Relaxed structures from a DFT study of the etch step *Al + *NH2 + HF(g) + H2O(g) → *Al-F + H2O(g) + NH3(g) (HF turning NH2 into NH3, with H2O as the proton's relay) on AlN(10-10), with one NH2 on each top Al and one H on each top N

They can include metastable forms, forms that only their symmetry keeps from distorting, and reference structures, such as a clean host or a free molecule. Many lattices were held, and may come from another functional. Learned potentials proposed many of the starting structures, and made any amorphous part.

A slab (48 Al, 1 F, 34 H and 59 N atoms), relaxed in r2SCAN+rVV10 with the first 72 atoms held:
142
Lattice="10.556 0 0 -4.6852 8.7729 0 0 0 30" pbc="T T F"
H 1.182 0.505 6
H 3.919 1.971 6
H 6.657 3.428 6
H -1.161 4.895 6
H 1.577 6.352 6
H 4.315 7.818 6
H 2.739 0.37 6.476
H 5.476 1.83 6.475
H 8.215 3.294 6.476
H 0.396 4.754 6.475
H 3.135 6.218 6.476
H 5.872 7.679 6.476
N 1.778 0.233 6.77
N 4.515 1.695 6.77
N 7.253 3.156 6.771
N -0.566 4.62 6.77
N 2.173 6.081 6.771
N 4.91 7.544 6.77
H 8.093 1.277 7.665
H 0.274 2.738 7.665
H 3.012 4.201 7.665
H 5.75 5.662 7.665
H -2.068 7.125 7.665
H 0.67 8.586 7.665
Al 1.391 0.721 8.49
Al 4.128 2.183 8.49
Al 6.866 3.645 8.49
Al -0.952 5.107 8.49
Al 1.786 6.569 8.49
Al 4.524 8.031 8.49
N 8.298 0.921 8.607
N 0.48 2.384 8.607
N 3.218 3.846 8.607
N 5.956 5.308 8.607
N -1.863 6.77 8.607
N 0.875 8.232 8.607
N 3.023 0.95 9.423
N 5.761 2.412 9.423
N -2.057 3.875 9.423
N 0.681 5.337 9.423
N 3.418 6.799 9.423
N -4.4 8.261 9.423
Al 6.633 0.752 9.457
Al 9.371 2.214 9.457
Al 1.553 3.676 9.457
Al 4.29 5.138 9.457
Al 7.028 6.6 9.457
Al -0.79 8.062 9.457
Al 0.003 0.001 11.213
N 6.924 0.212 11.232
Al 2.741 1.463 11.213
N -0.894 1.674 11.232
Al 5.479 2.925 11.213
N 1.843 3.136 11.232
Al -2.339 4.387 11.213
N 4.581 4.598 11.232
Al 0.398 5.849 11.213
N -3.237 6.06 11.232
Al 3.136 7.311 11.213
N -0.499 7.522 11.232
Al 5.278 0.001 12.131
N 1.648 0.213 12.116
Al 8.016 1.463 12.131
N 4.386 1.676 12.116
Al 0.198 2.925 12.131
N 7.124 3.138 12.116
Al 2.936 4.387 12.131
N -0.694 4.6 12.116
Al 5.673 5.849 12.131
N 2.043 6.062 12.116
Al -2.145 7.311 12.131
N 4.781 7.524 12.116
Al 1.369 0.733 13.904
N 8.295 0.944 13.92
Al 4.107 2.195 13.905
N 0.477 2.406 13.919
Al 6.845 3.654 13.905
N 3.215 3.869 13.92
Al -0.973 5.117 13.903
N 5.951 5.328 13.917
Al 1.766 6.579 13.905
N -1.867 6.791 13.916
Al 4.502 8.043 13.905
N 0.874 8.254 13.917
Al 6.649 0.732 14.823
N 3.015 0.943 14.801
Al -1.168 2.193 14.821
N 5.753 2.404 14.803
Al 1.57 3.655 14.821
N -2.063 3.866 14.803
Al 4.308 5.118 14.823
N 0.671 5.326 14.798
Al 7.041 6.578 14.811
N 3.412 6.792 14.8
Al -0.773 8.044 14.808
N -4.406 8.254 14.804
Al 10.543 0.022 16.579
N 6.927 0.218 16.613
Al 2.731 1.485 16.578
N -0.886 1.682 16.613
Al 5.466 2.942 16.579
N 1.853 3.141 16.61
Al 8.198 4.401 16.577
N 4.595 4.602 16.612
Al 0.388 5.868 16.572
N -3.233 6.06 16.6
Al 3.118 7.33 16.577
N -0.497 7.525 16.591
N 1.662 0.184 17.429
N 4.398 1.645 17.423
N 7.129 3.113 17.427
N -0.693 4.584 17.429
N 2.052 6.029 17.41
N 4.785 7.503 17.418
Al 8.034 1.448 17.545
Al 0.22 2.913 17.541
Al 2.96 4.378 17.543
Al 5.692 5.84 17.545
Al -2.132 7.3 17.475
Al 0.609 8.744 17.541
H 1.822 6.438 18.334
H 1.452 0.533 18.375
H 4.187 1.982 18.373
H 6.929 3.488 18.367
H -0.847 4.919 18.385
H 4.57 7.85 18.364
F -1.844 6.843 19.08
N 0.897 8.124 19.219
N 8.374 0.939 19.263
N 0.598 2.42 19.256
N 3.339 3.883 19.261
N 6.099 5.372 19.266
H 9.325 1.055 19.6
H 1.552 2.572 19.571
H 4.303 3.956 19.568
H 6.992 5.718 19.608
H 0.139 7.842 19.827
H 1.706 8.388 19.765
H 7.751 1.187 20.022
H -0.02 2.629 20.029
H 2.754 4.178 20.033
H 5.423 5.562 19.997

A slab (48 Al, 1 F, 34 H and 59 N atoms), relaxed in r2SCAN+rVV10 with the first 72 atoms held:
142
Lattice="10.556 0 0 -4.6852 8.7729 0 0 0 30" pbc="T T F"
H 1.182 0.505 6
H 3.919 1.971 6
H 6.657 3.428 6
H -1.161 4.895 6
H 1.577 6.352 6
H 4.315 7.818 6
H 2.739 0.37 6.476
H 5.476 1.83 6.475
H 8.215 3.294 6.476
H 0.396 4.754 6.475
H 3.135 6.218 6.476
H 5.872 7.679 6.476
N 1.778 0.233 6.77
N 4.515 1.695 6.77
N 7.253 3.156 6.771
N -0.566 4.62 6.77
N 2.173 6.081 6.771
N 4.91 7.544 6.77
H 8.093 1.277 7.665
H 0.274 2.738 7.665
H 3.012 4.201 7.665
H 5.75 5.662 7.665
H -2.068 7.125 7.665
H 0.67 8.586 7.665
Al 1.391 0.721 8.49
Al 4.128 2.183 8.49
Al 6.866 3.645 8.49
Al -0.952 5.107 8.49
Al 1.786 6.569 8.49
Al 4.524 8.031 8.49
N 8.298 0.921 8.607
N 0.48 2.384 8.607
N 3.218 3.846 8.607
N 5.956 5.308 8.607
N -1.863 6.77 8.607
N 0.875 8.232 8.607
N 3.023 0.95 9.423
N 5.761 2.412 9.423
N -2.057 3.875 9.423
N 0.681 5.337 9.423
N 3.418 6.799 9.423
N -4.4 8.261 9.423
Al 6.633 0.752 9.457
Al 9.371 2.214 9.457
Al 1.553 3.676 9.457
Al 4.29 5.138 9.457
Al 7.028 6.6 9.457
Al -0.79 8.062 9.457
Al 0.003 0.001 11.213
N 6.924 0.212 11.232
Al 2.741 1.463 11.213
N -0.894 1.674 11.232
Al 5.479 2.925 11.213
N 1.843 3.136 11.232
Al -2.339 4.387 11.213
N 4.581 4.598 11.232
Al 0.398 5.849 11.213
N -3.237 6.06 11.232
Al 3.136 7.311 11.213
N -0.499 7.522 11.232
Al 5.278 0.001 12.131
N 1.648 0.213 12.116
Al 8.016 1.463 12.131
N 4.386 1.676 12.116
Al 0.198 2.925 12.131
N 7.124 3.138 12.116
Al 2.936 4.387 12.131
N -0.694 4.6 12.116
Al 5.673 5.849 12.131
N 2.043 6.062 12.116
Al -2.145 7.311 12.131
N 4.781 7.524 12.116
Al 1.369 0.734 13.904
N 8.294 0.945 13.92
Al 4.107 2.196 13.905
N 0.477 2.406 13.919
Al 6.845 3.655 13.905
N 3.215 3.87 13.92
Al -0.974 5.118 13.903
N 5.951 5.329 13.917
Al 1.766 6.579 13.905
N -1.868 6.792 13.916
Al 4.502 8.044 13.905
N 0.874 8.255 13.917
Al 6.649 0.732 14.823
N 3.015 0.944 14.802
Al -1.168 2.193 14.821
N 5.753 2.405 14.802
Al 1.57 3.655 14.821
N -2.063 3.867 14.803
Al 4.307 5.119 14.824
N 0.671 5.327 14.799
Al 7.04 6.58 14.811
N 3.412 6.793 14.801
Al -0.773 8.045 14.808
N -4.407 8.255 14.804
Al 10.542 0.023 16.581
N 6.927 0.219 16.613
Al 2.731 1.486 16.579
N -0.887 1.683 16.612
Al 5.464 2.944 16.579
N 1.852 3.141 16.61
Al 8.197 4.403 16.576
N 4.593 4.604 16.613
Al 0.388 5.869 16.573
N -3.234 6.062 16.6
Al 3.118 7.331 16.578
N -0.497 7.526 16.592
N 1.662 0.185 17.43
N 4.398 1.647 17.424
N 7.128 3.116 17.424
N -0.694 4.585 17.429
N 2.051 6.03 17.411
N 4.785 7.505 17.422
Al 8.033 1.452 17.544
Al 0.219 2.914 17.541
Al 2.958 4.378 17.544
Al 5.691 5.841 17.545
Al -2.132 7.302 17.474
Al 0.609 8.746 17.541
H 1.822 6.438 18.335
H 1.451 0.529 18.378
H 4.188 1.988 18.372
H 6.926 3.492 18.363
H -0.849 4.919 18.385
H 4.569 7.852 18.367
F -1.846 6.844 19.079
N 0.891 8.124 19.22
N 8.367 0.955 19.266
N 0.59 2.423 19.257
N 3.336 3.879 19.261
N 6.102 5.365 19.263
H 9.316 1.069 19.605
H 1.546 2.558 19.574
H 4.296 3.96 19.578
H 6.993 5.709 19.61
H 0.129 7.835 19.819
H 1.691 8.395 19.776
H 7.74 1.207 20.02
H -0.026 2.65 20.028
H 2.738 4.152 20.031
H 5.425 5.533 19.997

A slab (48 Al, 1 F, 34 H and 59 N atoms), relaxed in r2SCAN+rVV10 with the first 72 atoms held:
142
Lattice="10.556 0 0 -4.6852 8.7729 0 0 0 30" pbc="T T F"
H 1.182 0.505 6
H 3.919 1.971 6
H 6.657 3.428 6
H -1.161 4.895 6
H 1.577 6.352 6
H 4.315 7.818 6
H 2.739 0.37 6.476
H 5.476 1.83 6.475
H 8.215 3.294 6.476
H 0.396 4.754 6.475
H 3.135 6.218 6.476
H 5.872 7.679 6.476
N 1.778 0.233 6.77
N 4.515 1.695 6.77
N 7.253 3.156 6.771
N -0.566 4.62 6.77
N 2.173 6.081 6.771
N 4.91 7.544 6.77
H 8.093 1.277 7.665
H 0.274 2.738 7.665
H 3.012 4.201 7.665
H 5.75 5.662 7.665
H -2.068 7.125 7.665
H 0.67 8.586 7.665
Al 1.391 0.721 8.49
Al 4.128 2.183 8.49
Al 6.866 3.645 8.49
Al -0.952 5.107 8.49
Al 1.786 6.569 8.49
Al 4.524 8.031 8.49
N 8.298 0.921 8.607
N 0.48 2.384 8.607
N 3.218 3.846 8.607
N 5.956 5.308 8.607
N -1.863 6.77 8.607
N 0.875 8.232 8.607
N 3.023 0.95 9.423
N 5.761 2.412 9.423
N -2.057 3.875 9.423
N 0.681 5.337 9.423
N 3.418 6.799 9.423
N -4.4 8.261 9.423
Al 6.633 0.752 9.457
Al 9.371 2.214 9.457
Al 1.553 3.676 9.457
Al 4.29 5.138 9.457
Al 7.028 6.6 9.457
Al -0.79 8.062 9.457
Al 0.003 0.001 11.213
N 6.924 0.212 11.232
Al 2.741 1.463 11.213
N -0.894 1.674 11.232
Al 5.479 2.925 11.213
N 1.843 3.136 11.232
Al -2.339 4.387 11.213
N 4.581 4.598 11.232
Al 0.398 5.849 11.213
N -3.237 6.06 11.232
Al 3.136 7.311 11.213
N -0.499 7.522 11.232
Al 5.278 0.001 12.131
N 1.648 0.213 12.116
Al 8.016 1.463 12.131
N 4.386 1.676 12.116
Al 0.198 2.925 12.131
N 7.124 3.138 12.116
Al 2.936 4.387 12.131
N -0.694 4.6 12.116
Al 5.673 5.849 12.131
N 2.043 6.062 12.116
Al -2.145 7.311 12.131
N 4.781 7.524 12.116
Al 1.369 0.733 13.904
N 8.294 0.945 13.92
Al 4.107 2.196 13.905
N 0.477 2.406 13.919
Al 6.845 3.654 13.905
N 3.215 3.869 13.92
Al -0.973 5.118 13.903
N 5.951 5.328 13.917
Al 1.766 6.579 13.905
N -1.867 6.792 13.916
Al 4.502 8.043 13.905
N 0.874 8.254 13.917
Al 6.649 0.732 14.823
N 3.015 0.944 14.802
Al -1.168 2.193 14.821
N 5.753 2.405 14.802
Al 1.57 3.655 14.821
N -2.063 3.867 14.803
Al 4.307 5.119 14.824
N 0.671 5.327 14.799
Al 7.041 6.579 14.811
N 3.412 6.793 14.801
Al -0.773 8.045 14.808
N -4.407 8.255 14.804
Al 10.542 0.023 16.58
N 6.927 0.219 16.613
Al 2.731 1.486 16.578
N -0.887 1.682 16.612
Al 5.465 2.943 16.579
N 1.852 3.142 16.61
Al 8.197 4.402 16.576
N 4.593 4.604 16.612
Al 0.388 5.869 16.573
N -3.233 6.062 16.599
Al 3.118 7.33 16.578
N -0.497 7.525 16.592
N 1.662 0.186 17.429
N 4.398 1.646 17.423
N 7.128 3.115 17.423
N -0.694 4.584 17.43
N 2.051 6.031 17.411
N 4.785 7.504 17.422
Al 8.033 1.452 17.543
Al 0.22 2.913 17.541
Al 2.958 4.379 17.544
Al 5.692 5.84 17.545
Al -2.132 7.302 17.474
Al 0.609 8.746 17.541
H 1.822 6.44 18.335
H 1.451 0.533 18.376
H 4.188 1.983 18.373
H 6.927 3.493 18.362
H -0.849 4.916 18.386
H 4.57 7.849 18.368
F -1.849 6.847 19.08
N 0.892 8.125 19.22
N 8.368 0.956 19.265
N 0.596 2.418 19.255
N 3.337 3.881 19.262
N 6.107 5.361 19.261
H 9.319 1.06 19.603
H 1.551 2.566 19.57
H 4.301 3.948 19.571
H 6.996 5.712 19.606
H 0.13 7.837 19.82
H 1.69 8.401 19.775
H 7.745 1.21 20.022
H -0.021 2.63 20.028
H 2.75 4.17 20.035
H 5.431 5.523 19.998

A slab (48 Al, 1 F, 34 H and 59 N atoms), relaxed in r2SCAN+rVV10 with the first 72 atoms held:
142
Lattice="10.556 0 0 -4.6852 8.7729 0 0 0 30" pbc="T T F"
H 1.182 0.505 6
H 3.919 1.971 6
H 6.657 3.428 6
H -1.161 4.895 6
H 1.577 6.352 6
H 4.315 7.818 6
H 2.739 0.37 6.476
H 5.476 1.83 6.475
H 8.215 3.294 6.476
H 0.396 4.754 6.475
H 3.135 6.218 6.476
H 5.872 7.679 6.476
N 1.778 0.233 6.77
N 4.515 1.695 6.77
N 7.253 3.156 6.771
N -0.566 4.62 6.77
N 2.173 6.081 6.771
N 4.91 7.544 6.77
H 8.093 1.277 7.665
H 0.274 2.738 7.665
H 3.012 4.201 7.665
H 5.75 5.662 7.665
H -2.068 7.125 7.665
H 0.67 8.586 7.665
Al 1.391 0.721 8.49
Al 4.128 2.183 8.49
Al 6.866 3.645 8.49
Al -0.952 5.107 8.49
Al 1.786 6.569 8.49
Al 4.524 8.031 8.49
N 8.298 0.921 8.607
N 0.48 2.384 8.607
N 3.218 3.846 8.607
N 5.956 5.308 8.607
N -1.863 6.77 8.607
N 0.875 8.232 8.607
N 3.023 0.95 9.423
N 5.761 2.412 9.423
N -2.057 3.875 9.423
N 0.681 5.337 9.423
N 3.418 6.799 9.423
N -4.4 8.261 9.423
Al 6.633 0.752 9.457
Al 9.371 2.214 9.457
Al 1.553 3.676 9.457
Al 4.29 5.138 9.457
Al 7.028 6.6 9.457
Al -0.79 8.062 9.457
Al 0.003 0.001 11.213
N 6.924 0.212 11.232
Al 2.741 1.463 11.213
N -0.894 1.674 11.232
Al 5.479 2.925 11.213
N 1.843 3.136 11.232
Al -2.339 4.387 11.213
N 4.581 4.598 11.232
Al 0.398 5.849 11.213
N -3.237 6.06 11.232
Al 3.136 7.311 11.213
N -0.499 7.522 11.232
Al 5.278 0.001 12.131
N 1.648 0.213 12.116
Al 8.016 1.463 12.131
N 4.386 1.676 12.116
Al 0.198 2.925 12.131
N 7.124 3.138 12.116
Al 2.936 4.387 12.131
N -0.694 4.6 12.116
Al 5.673 5.849 12.131
N 2.043 6.062 12.116
Al -2.145 7.311 12.131
N 4.781 7.524 12.116
Al 1.37 0.734 13.904
N 8.292 0.943 13.919
Al 4.108 2.196 13.905
N 0.475 2.405 13.919
Al 6.847 3.655 13.904
N 3.212 3.868 13.92
Al -0.971 5.119 13.903
N 5.949 5.328 13.917
Al 1.768 6.58 13.905
N -1.867 6.792 13.916
Al 4.503 8.044 13.904
N 0.873 8.253 13.917
Al 6.646 0.73 14.823
N 3.017 0.943 14.803
Al 9.384 2.192 14.821
N 5.754 2.406 14.8
Al 1.567 3.653 14.821
N -2.06 3.869 14.799
Al 4.305 5.118 14.823
N 0.675 5.328 14.803
Al 7.039 6.58 14.808
N 3.414 6.793 14.803
Al -0.772 8.043 14.811
N -4.406 8.256 14.802
Al 10.543 0.022 16.579
N 6.916 0.206 16.612
Al 2.73 1.486 16.58
N 9.654 1.672 16.611
Al 5.47 2.95 16.577
N 1.836 3.135 16.612
Al -2.353 4.406 16.573
N 4.577 4.602 16.612
Al 0.394 5.871 16.577
N -3.238 6.063 16.592
Al 3.125 7.331 16.579
N -0.499 7.521 16.6
N 1.663 0.185 17.428
N 4.4 1.66 17.42
N 7.143 3.114 17.41
N -0.683 4.589 17.429
N 2.058 6.044 17.425
N 4.797 7.499 17.426
Al 8.01 1.442 17.543
Al 0.198 2.901 17.543
Al 2.938 4.367 17.543
Al 5.69 5.822 17.541
Al -2.141 7.297 17.475
Al 0.593 8.753 17.546
H 6.929 3.533 18.333
H 1.485 0.558 18.373
H 4.233 2.03 18.366
H -0.872 4.904 18.386
H 1.854 6.421 18.363
H 4.639 7.856 18.377
F -1.923 6.804 19.081
N 6.046 5.239 19.22
N 8.207 0.865 19.266
N 0.401 2.305 19.254
N 3.168 3.812 19.264
N 0.756 8.141 19.261
H 7.64 0.084 19.576
H -0.276 1.615 19.572
H 2.565 3.07 19.604
H -0.034 7.604 19.607
H 5.38 4.712 19.768
H 6.711 5.705 19.823
H 5.692 0.017 19.997
H 8.259 1.524 20.033
H 0.596 2.929 20.026
H 3.304 4.467 20.023
